Relaxed surfaces of TlBiO8N2 (I212121)

Miller indices refer to the conventional cell with roughly a = 5.6 Å, b = 18.3 Å, c = 5.5 Å. A slab's termination, or an adsorbate's site, needn't be the most stable one. Unless it was free, the lattice is the bulk crystal's, which may come from another functional.

A (010) slab (4 Bi, 8 N, 32 O and 4 Tl atoms), relaxed in r2SCAN+rVV10 with the first 20 atoms held:
48
Lattice="5.5502 0 0 0 5.6021 0 0 0 32.5762" pbc="T T F"
Tl 2.775 1.401 12.841
Bi 0 4.202 12.93
O 0.844 0.707 14.331
O 4.706 2.094 14.331
O 2.084 3.354 14.301
O 3.466 5.049 14.301
N 0 1.401 15.007
N 2.775 4.202 14.983
O 0 1.401 16.207
O 2.775 4.202 16.177
O 2.775 1.401 16.399
O 0 4.202 16.369
N 2.775 1.401 17.593
N 0 4.202 17.569
O 4.706 3.509 18.246
O 0.844 4.895 18.246
O 3.466 0.553 18.275
O 2.084 2.248 18.275
Bi 0 1.401 19.647
Tl 2.775 4.202 19.735
O 2.775 1.401 7.241
O 0 4.202 7.219
N 2.775 1.401 8.433
N 0 4.202 8.412
O 1.927 0.707 9.119
O 3.623 2.094 9.119
O 0.688 3.35 9.098
O 4.862 5.053 9.098
Bi 2.775 4.202 10.513
Tl 0 1.401 10.59
O 4.168 0.077 11.714
O 1.383 2.724 11.714
O 4.158 2.94 11.725
O 1.392 5.463 11.725
O 1.392 0.139 20.851
O 4.158 2.662 20.851
O 1.383 2.878 20.862
O 4.168 5.525 20.862
Tl 0 4.202 21.986
Bi 2.775 1.401 22.063
O 4.862 0.549 23.478
O 0.688 2.252 23.478
O 3.623 3.508 23.457
O 1.927 4.895 23.457
N 2.775 4.202 24.143
N 0 1.401 24.164
O 2.775 4.202 25.335
O 0 1.401 25.357

A (010) slab (6 Bi, 12 N, 48 O and 6 Tl atoms), relaxed in r2SCAN+rVV10 with the first 28 atoms held:
72
Lattice="5.5502 0 0 0 5.6021 0 0 0 41.715" pbc="T T F"
O 0 1.401 16.207
O 2.775 4.202 16.177
O 2.775 1.401 16.399
O 0 4.202 16.369
N 2.775 1.401 17.593
N 0 4.202 17.569
O 4.706 3.509 18.246
O 0.844 4.895 18.246
O 3.466 0.553 18.275
O 2.084 2.248 18.275
Bi 0 1.401 19.647
Tl 2.775 4.202 19.735
O 1.388 0.138 20.857
O 4.163 2.663 20.857
O 1.388 2.879 20.857
O 4.163 5.525 20.857
Tl 0 4.202 21.979
Bi 2.775 1.401 22.068
O 4.859 0.553 23.44
O 0.691 2.248 23.44
O 3.619 3.509 23.469
O 1.931 4.895 23.469
N 0 1.401 24.122
N 2.775 4.202 24.146
O 0 1.401 25.316
O 2.775 4.202 25.346
O 2.775 1.401 25.508
O 0 4.202 25.538
O 2.775 1.401 7.242
O 0 4.202 7.219
N 2.775 1.401 8.434
N 0 4.202 8.412
O 1.928 0.706 9.12
O 3.622 2.095 9.12
O 0.687 3.349 9.098
O 4.863 5.055 9.098
Bi 2.775 4.202 10.514
Tl 0 1.401 10.591
O 4.169 0.075 11.714
O 1.381 2.726 11.714
O 4.158 2.941 11.727
O 1.392 5.462 11.727
Tl 2.775 1.401 12.838
Bi 0 4.202 12.935
O 0.845 0.709 14.331
O 4.705 2.092 14.331
O 2.085 3.354 14.301
O 3.465 5.05 14.301
N 0 1.401 15.007
N 2.775 4.202 14.983
N 2.775 1.401 26.708
N 0 4.202 26.732
O 1.93 0.709 27.384
O 3.62 2.092 27.384
O 0.69 3.354 27.414
O 4.86 5.05 27.414
Bi 2.775 4.202 28.78
Tl 0 1.401 28.877
O 4.156 0.075 30.001
O 1.394 2.726 30.001
O 4.167 2.941 29.988
O 1.383 5.462 29.988
Tl 2.775 1.401 31.124
Bi 0 4.202 31.201
O 0.847 0.706 32.595
O 4.703 2.095 32.595
O 2.088 3.349 32.617
O 3.462 5.055 32.617
N 0 1.401 33.281
N 2.775 4.202 33.303
O 0 1.401 34.473
O 2.775 4.202 34.496
